Relaxed structures from a DFT study of the reaction As (second layer) + Si (top layer) → As (top layer) + Si (second layer) (direct exchange between the top two layers; the two bonded atoms swap places directly, with no adatom or vacancy to help) on clean Si(001)-2×1, strained by +1.5% in its plane

They can include metastable forms and reference structures, such as a clean host or a free molecule. Learned potentials proposed many of the starting structures, and made any amorphous part.

A slab (AsH32Si111, net moment 1 μB), relaxed in r2SCAN+rVV10 with the first 64 atoms held:
144
Lattice="15.6054 0 0 0 15.6054 0 0 0 22.5" pbc="T T F"
H 1.951 0.807 6
H 5.852 0.807 6
H 9.753 0.807 6
H 13.655 0.807 6
H 1.951 3.094 6
H 5.852 3.094 6
H 9.753 3.094 6
H 13.655 3.094 6
H 1.951 4.708 6
H 5.852 4.708 6
H 9.753 4.708 6
H 13.655 4.708 6
H 1.951 6.996 6
H 5.852 6.996 6
H 9.753 6.996 6
H 13.655 6.996 6
H 1.951 8.61 6
H 5.852 8.61 6
H 9.753 8.61 6
H 13.655 8.61 6
H 1.951 10.897 6
H 5.852 10.897 6
H 9.753 10.897 6
H 13.655 10.897 6
H 1.951 12.511 6
H 5.852 12.511 6
H 9.753 12.511 6
H 13.655 12.511 6
H 1.951 14.798 6
H 5.852 14.798 6
H 9.753 14.798 6
H 13.655 14.798 6
Si 1.951 1.951 6.955
Si 5.852 1.951 6.955
Si 9.753 1.951 6.955
Si 13.655 1.951 6.955
Si 1.951 5.852 6.955
Si 5.852 5.852 6.955
Si 9.753 5.852 6.955
Si 13.655 5.852 6.955
Si 1.951 9.753 6.955
Si 5.852 9.753 6.955
Si 9.753 9.753 6.955
Si 13.655 9.753 6.955
Si 1.951 13.655 6.955
Si 5.852 13.655 6.955
Si 9.753 13.655 6.955
Si 13.655 13.655 6.955
Si 0 1.951 8.3
Si 3.901 1.951 8.3
Si 7.803 1.951 8.3
Si 11.704 1.951 8.3
Si 0 5.852 8.3
Si 3.901 5.852 8.3
Si 7.803 5.852 8.3
Si 11.704 5.852 8.3
Si 0 9.753 8.3
Si 3.901 9.753 8.3
Si 7.803 9.753 8.3
Si 11.704 9.753 8.3
Si 0 13.655 8.3
Si 3.901 13.655 8.3
Si 7.803 13.655 8.3
Si 11.704 13.655 8.3
Si 7.745 0 9.643
Si 11.715 0.001 9.647
Si 15.539 0 9.638
Si 3.954 3.9 9.631
Si 7.789 3.9 9.639
Si 11.755 3.903 9.647
Si 15.584 3.901 9.642
Si 3.916 7.802 9.643
Si 7.753 7.803 9.638
Si 11.727 7.803 9.642
Si 15.547 7.803 9.637
Si 3.967 11.704 9.638
Si 7.794 11.704 9.648
Si 11.76 11.704 9.645
Si 15.591 11.705 9.644
Si 3.913 15.604 9.644
Si 1.979 3.897 10.878
Si 9.769 3.892 10.902
Si 1.92 7.803 10.882
Si 9.732 7.834 10.887
Si 1.987 11.705 10.878
Si 9.784 11.71 10.9
Si 1.913 15.602 10.88
Si 9.722 15.603 10.895
Si 13.625 0.001 11.088
Si 5.875 3.874 11.065
Si 13.678 3.902 11.088
Si 5.833 7.82 11.078
Si 13.635 7.81 11.084
Si 5.882 11.702 11.085
Si 13.684 11.709 11.087
Si 5.822 15.592 11.083
Si 9.814 5.874 12.148
Si 1.944 1.948 12.185
Si 9.746 1.944 12.21
Si 1.957 5.848 12.182
Si 1.958 9.755 12.187
Si 9.767 9.766 12.211
Si 1.951 13.652 12.191
Si 9.752 13.659 12.202
Si 5.8 5.836 12.419
Si 5.835 1.937 12.476
Si 13.649 1.951 12.485
Si 13.663 5.86 12.473
Si 5.863 9.759 12.492
Si 13.663 9.758 12.482
Si 5.857 13.646 12.488
Si 13.652 13.659 12.485
Si 0.111 1.848 13.715
Si 7.884 1.792 13.712
Si 3.775 2.048 13.71
Si 11.586 2.046 13.719
Si 3.783 5.741 13.728
Si 11.598 5.787 13.704
As 7.932 5.904 13.665
Si 0.123 5.955 13.712
Si 7.929 9.648 13.715
Si 0.123 9.654 13.71
Si 3.793 9.86 13.713
Si 11.608 9.868 13.716
Si 3.789 13.548 13.715
Si 11.59 13.565 13.715
Si 7.92 13.735 13.718
Si 0.113 13.757 13.715
Si 8.853 3.8 14.338
Si 10.702 -0.001 14.418
Si 0.999 3.899 14.439
Si 2.912 7.808 14.437
Si 10.743 7.833 14.431
Si 1 11.707 14.441
Si 8.812 11.689 14.411
Si 2.902 15.598 14.439
Si 0.674 -0.001 15.129
Si 3.229 3.89 15.141
Si 11.038 3.925 15.116
Si 0.686 7.804 15.124
Si 3.23 11.704 15.134
Si 11.034 11.714 15.123
Si 8.477 15.579 15.144
Si 8.494 7.818 15.193

A slab (AsH32Si111, net moment 1 μB), relaxed in r2SCAN+rVV10 with the first 64 atoms held:
144
Lattice="15.6054 0 0 0 15.6054 0 0 0 22.5" pbc="T T F"
H 1.951 0.807 6
H 5.852 0.807 6
H 9.753 0.807 6
H 13.655 0.807 6
H 1.951 3.094 6
H 5.852 3.094 6
H 9.753 3.094 6
H 13.655 3.094 6
H 1.951 4.708 6
H 5.852 4.708 6
H 9.753 4.708 6
H 13.655 4.708 6
H 1.951 6.996 6
H 5.852 6.996 6
H 9.753 6.996 6
H 13.655 6.996 6
H 1.951 8.61 6
H 5.852 8.61 6
H 9.753 8.61 6
H 13.655 8.61 6
H 1.951 10.897 6
H 5.852 10.897 6
H 9.753 10.897 6
H 13.655 10.897 6
H 1.951 12.511 6
H 5.852 12.511 6
H 9.753 12.511 6
H 13.655 12.511 6
H 1.951 14.798 6
H 5.852 14.798 6
H 9.753 14.798 6
H 13.655 14.798 6
Si 1.951 1.951 6.955
Si 5.852 1.951 6.955
Si 9.753 1.951 6.955
Si 13.655 1.951 6.955
Si 1.951 5.852 6.955
Si 5.852 5.852 6.955
Si 9.753 5.852 6.955
Si 13.655 5.852 6.955
Si 1.951 9.753 6.955
Si 5.852 9.753 6.955
Si 9.753 9.753 6.955
Si 13.655 9.753 6.955
Si 1.951 13.655 6.955
Si 5.852 13.655 6.955
Si 9.753 13.655 6.955
Si 13.655 13.655 6.955
Si 0 1.951 8.3
Si 3.901 1.951 8.3
Si 7.803 1.951 8.3
Si 11.704 1.951 8.3
Si 0 5.852 8.3
Si 3.901 5.852 8.3
Si 7.803 5.852 8.3
Si 11.704 5.852 8.3
Si 0 9.753 8.3
Si 3.901 9.753 8.3
Si 7.803 9.753 8.3
Si 11.704 9.753 8.3
Si 0 13.655 8.3
Si 3.901 13.655 8.3
Si 7.803 13.655 8.3
Si 11.704 13.655 8.3
Si 3.963 0 9.638
Si 7.787 0 9.643
Si 11.764 0 9.64
Si 15.588 0 9.646
Si 3.922 3.903 9.647
Si 7.746 3.903 9.644
Si 11.718 3.9 9.645
Si 15.545 3.9 9.638
Si 3.962 7.803 9.636
Si 7.78 7.803 9.637
Si 11.764 7.803 9.633
Si 15.592 7.803 9.644
Si 3.922 11.703 9.647
Si 7.746 11.703 9.644
Si 11.718 11.706 9.645
Si 15.544 11.705 9.638
Si 1.984 0 10.88
Si 9.784 0 10.882
Si 1.919 3.901 10.878
Si 9.727 3.9 10.894
Si 1.985 7.803 10.881
Si 9.78 7.803 10.864
Si 1.919 11.704 10.878
Si 9.727 11.706 10.894
Si 5.878 0 11.086
Si 13.678 0 11.093
Si 5.832 3.908 11.097
Si 13.628 3.895 11.085
Si 5.871 7.803 11.084
Si 13.678 7.803 11.082
Si 5.831 11.698 11.097
Si 13.628 11.71 11.085
Si 9.75 1.945 12.196
Si 1.948 1.951 12.187
Si 1.952 5.851 12.187
Si 9.729 5.865 12.171
Si 9.729 9.741 12.172
Si 1.953 9.755 12.188
Si 1.948 13.654 12.186
Si 9.75 13.66 12.195
Si 5.847 1.95 12.485
Si 13.649 1.95 12.494
Si 5.861 5.864 12.495
Si 13.667 5.851 12.474
Si 5.861 9.741 12.495
Si 13.667 9.755 12.473
Si 5.847 13.656 12.485
Si 13.649 13.655 12.494
Si 3.781 1.849 13.715
Si 11.581 1.836 13.727
Si 0.115 2.054 13.716
Si 7.909 2.051 13.716
Si 0.12 5.745 13.716
Si 7.951 5.844 13.689
Si 11.584 5.879 13.673
Si 3.787 5.956 13.716
Si 3.788 9.65 13.715
Si 11.583 9.726 13.673
Si 7.951 9.761 13.69
Si 0.12 9.859 13.716
Si 0.116 13.551 13.716
Si 7.909 13.554 13.716
Si 3.781 13.758 13.714
Si 11.58 13.769 13.726
Si 0.997 0 14.441
Si 2.904 3.903 14.441
Si 10.664 3.87 14.434
Si 0.994 7.802 14.44
Si 2.904 11.703 14.441
Si 10.662 11.735 14.434
Si 8.794 0 14.455
Si 10.798 7.803 14.797
Si 3.225 0.001 15.129
Si 11.023 0 15.143
Si 0.674 3.899 15.134
Si 8.446 3.945 15.06
Si 3.22 7.803 15.126
As 8.391 7.803 15.076
Si 0.675 11.706 15.134
Si 8.445 11.661 15.061

A slab (AsH32Si111, net moment 1 μB), relaxed in r2SCAN+rVV10 with the first 64 atoms held:
144
Lattice="15.6054 0 0 0 15.6054 0 0 0 22.5" pbc="T T F"
H 1.951 0.807 6
H 5.852 0.807 6
H 9.753 0.807 6
H 13.655 0.807 6
H 1.951 3.094 6
H 5.852 3.094 6
H 9.753 3.094 6
H 13.655 3.094 6
H 1.951 4.708 6
H 5.852 4.708 6
H 9.753 4.708 6
H 13.655 4.708 6
H 1.951 6.996 6
H 5.852 6.996 6
H 9.753 6.996 6
H 13.655 6.996 6
H 1.951 8.61 6
H 5.852 8.61 6
H 9.753 8.61 6
H 13.655 8.61 6
H 1.951 10.897 6
H 5.852 10.897 6
H 9.753 10.897 6
H 13.655 10.897 6
H 1.951 12.511 6
H 5.852 12.511 6
H 9.753 12.511 6
H 13.655 12.511 6
H 1.951 14.798 6
H 5.852 14.798 6
H 9.753 14.798 6
H 13.655 14.798 6
Si 1.951 1.951 6.955
Si 5.852 1.951 6.955
Si 9.753 1.951 6.955
Si 13.655 1.951 6.955
Si 1.951 5.852 6.955
Si 5.852 5.852 6.955
Si 9.753 5.852 6.955
Si 13.655 5.852 6.955
Si 1.951 9.753 6.955
Si 5.852 9.753 6.955
Si 9.753 9.753 6.955
Si 13.655 9.753 6.955
Si 1.951 13.655 6.955
Si 5.852 13.655 6.955
Si 9.753 13.655 6.955
Si 13.655 13.655 6.955
Si 0 1.951 8.3
Si 3.901 1.951 8.3
Si 7.803 1.951 8.3
Si 11.704 1.951 8.3
Si 0 5.852 8.3
Si 3.901 5.852 8.3
Si 7.803 5.852 8.3
Si 11.704 5.852 8.3
Si 0 9.753 8.3
Si 3.901 9.753 8.3
Si 7.803 9.753 8.3
Si 11.704 9.753 8.3
Si 0 13.655 8.3
Si 3.901 13.655 8.3
Si 7.803 13.655 8.3
Si 11.704 13.655 8.3
Si 3.963 0 9.638
Si 7.787 -0.001 9.644
Si 11.757 0 9.646
Si 15.587 0 9.644
Si 3.916 3.901 9.641
Si 7.75 3.901 9.638
Si 11.731 3.901 9.636
Si 15.545 3.901 9.638
Si 3.964 7.803 9.637
Si 7.788 7.803 9.644
Si 11.757 7.803 9.646
Si 15.588 7.803 9.645
Si 3.917 11.704 9.645
Si 7.743 11.704 9.642
Si 11.716 11.704 9.645
Si 15.541 11.704 9.638
Si 1.983 0 10.878
Si 1.919 3.901 10.88
Si 9.74 3.901 10.872
Si 1.984 7.804 10.878
Si 9.777 7.813 10.899
Si 1.915 11.705 10.878
Si 9.721 11.703 10.889
Si 9.776 15.594 10.897
Si 5.827 3.901 11.077
Si 13.633 3.902 11.086
Si 5.88 7.807 11.085
Si 13.679 7.806 11.09
Si 5.825 11.704 11.089
Si 13.626 11.704 11.086
Si 5.879 15.601 11.085
Si 13.679 15.603 11.09
Si 1.952 1.95 12.186
Si 9.773 1.956 12.168
Si 9.776 5.844 12.171
Si 1.954 5.854 12.185
Si 1.95 9.755 12.186
Si 9.743 9.761 12.204
Si 9.745 13.646 12.202
Si 1.949 13.655 12.186
Si 5.842 1.953 12.473
Si 13.66 1.954 12.482
Si 5.843 5.849 12.472
Si 13.662 5.85 12.483
Si 5.852 9.754 12.488
Si 13.654 9.758 12.487
Si 5.851 13.655 12.489
Si 13.653 13.651 12.486
Si 7.934 2.006 13.65
Si 7.935 5.795 13.65
Si 3.784 1.846 13.716
Si 11.583 1.847 13.692
Si 0.119 2.052 13.715
Si 0.122 5.751 13.714
Si 3.786 5.957 13.715
Si 11.586 5.958 13.695
Si 3.784 9.654 13.712
Si 11.586 9.67 13.714
Si 0.117 9.858 13.714
Si 7.91 9.863 13.727
Si 0.116 13.549 13.713
Si 7.912 13.544 13.725
Si 11.587 13.739 13.713
Si 3.782 13.758 13.713
Si 2.911 3.902 14.441
Si 0.999 7.805 14.44
Si 8.803 7.823 14.43
Si 2.9 11.705 14.439
Si 10.689 11.705 14.431
Si 0.995 15.602 14.441
Si 8.804 15.584 14.43
Si 10.844 3.903 14.501
Si 0.685 3.902 15.125
As 8.507 3.9 15.076
Si 3.229 7.807 15.127
Si 11.024 7.808 15.097
Si 0.673 11.704 15.133
Si 3.224 15.604 15.129
Si 11.026 15.602 15.095
Si 8.466 11.704 15.15

A slab (AsH32Si111, net moment 1 μB), relaxed in r2SCAN+rVV10 with the first 64 atoms held:
144
Lattice="15.6054 0 0 0 15.6054 0 0 0 22.5" pbc="T T F"
H 1.951 0.807 6
H 5.852 0.807 6
H 9.753 0.807 6
H 13.655 0.807 6
H 1.951 3.094 6
H 5.852 3.094 6
H 9.753 3.094 6
H 13.655 3.094 6
H 1.951 4.708 6
H 5.852 4.708 6
H 9.753 4.708 6
H 13.655 4.708 6
H 1.951 6.996 6
H 5.852 6.996 6
H 9.753 6.996 6
H 13.655 6.996 6
H 1.951 8.61 6
H 5.852 8.61 6
H 9.753 8.61 6
H 13.655 8.61 6
H 1.951 10.897 6
H 5.852 10.897 6
H 9.753 10.897 6
H 13.655 10.897 6
H 1.951 12.511 6
H 5.852 12.511 6
H 9.753 12.511 6
H 13.655 12.511 6
H 1.951 14.798 6
H 5.852 14.798 6
H 9.753 14.798 6
H 13.655 14.798 6
Si 1.951 1.951 6.955
Si 5.852 1.951 6.955
Si 9.753 1.951 6.955
Si 13.655 1.951 6.955
Si 1.951 5.852 6.955
Si 5.852 5.852 6.955
Si 9.753 5.852 6.955
Si 13.655 5.852 6.955
Si 1.951 9.753 6.955
Si 5.852 9.753 6.955
Si 9.753 9.753 6.955
Si 13.655 9.753 6.955
Si 1.951 13.655 6.955
Si 5.852 13.655 6.955
Si 9.753 13.655 6.955
Si 13.655 13.655 6.955
Si 0 1.951 8.3
Si 3.901 1.951 8.3
Si 7.803 1.951 8.3
Si 11.704 1.951 8.3
Si 0 5.852 8.3
Si 3.901 5.852 8.3
Si 7.803 5.852 8.3
Si 11.704 5.852 8.3
Si 0 9.753 8.3
Si 3.901 9.753 8.3
Si 7.803 9.753 8.3
Si 11.704 9.753 8.3
Si 0 13.655 8.3
Si 3.901 13.655 8.3
Si 7.803 13.655 8.3
Si 11.704 13.655 8.3
Si 3.966 0 9.639
Si 7.792 0 9.648
Si 11.759 0 9.645
Si 15.59 -0.001 9.645
Si 3.917 3.903 9.641
Si 7.754 3.9 9.64
Si 11.727 3.902 9.642
Si 15.548 3.901 9.636
Si 3.952 7.805 9.632
Si 7.789 7.803 9.639
Si 11.753 7.801 9.647
Si 15.584 7.804 9.643
Si 3.916 11.705 9.643
Si 7.747 11.704 9.644
Si 11.715 11.704 9.646
Si 15.54 11.704 9.639
Si 1.986 0.001 10.879
Si 1.922 3.903 10.881
Si 9.733 3.869 10.889
Si 1.979 7.809 10.875
Si 9.769 7.809 10.904
Si 1.914 11.71 10.878
Si 9.722 11.702 10.895
Si 9.783 15.596 10.9
Si 5.882 0.002 11.087
Si 5.834 3.882 11.078
Si 13.635 3.895 11.084
Si 5.875 7.829 11.065
Si 13.676 7.803 11.088
Si 5.824 11.718 11.084
Si 13.625 11.705 11.087
Si 13.682 15.602 11.087
Si 9.764 1.934 12.212
Si 1.957 1.952 12.186
Si 9.816 5.828 12.152
Si 1.961 5.859 12.178
Si 1.941 9.758 12.183
Si 9.747 9.757 12.209
Si 9.753 13.646 12.2
Si 1.951 13.658 12.189
Si 5.798 5.867 12.418
Si 5.861 1.945 12.493
Si 13.661 1.948 12.48
Si 13.662 5.844 12.472
Si 5.836 9.767 12.474
Si 13.646 9.755 12.482
Si 5.858 13.663 12.488
Si 13.651 13.651 12.485
Si 3.79 1.844 13.714
Si 11.605 1.84 13.714
Si 0.121 2.049 13.707
Si 7.927 2.054 13.719
Si 0.127 5.753 13.704
As 7.931 5.795 13.665
Si 11.602 5.921 13.707
Si 3.782 5.963 13.728
Si 3.776 9.659 13.706
Si 11.584 9.659 13.72
Si 0.107 9.857 13.711
Si 7.885 9.906 13.711
Si 0.114 13.55 13.714
Si 7.922 13.571 13.715
Si 11.589 13.746 13.712
Si 3.788 13.764 13.712
Si 8.85 7.896 14.341
Si 8.809 0.014 14.412
Si 2.913 3.897 14.44
Si 10.748 3.877 14.436
Si 0.996 7.809 14.438
Si 2.897 11.714 14.432
Si 10.701 11.706 14.42
Si 0.996 15.6 14.442
Si 3.225 0 15.131
Si 0.684 3.903 15.114
Si 3.226 7.819 15.131
Si 11.036 7.781 15.119
Si 0.67 11.702 15.132
Si 8.476 11.727 15.139
Si 11.03 15.598 15.118
Si 8.497 3.884 15.195
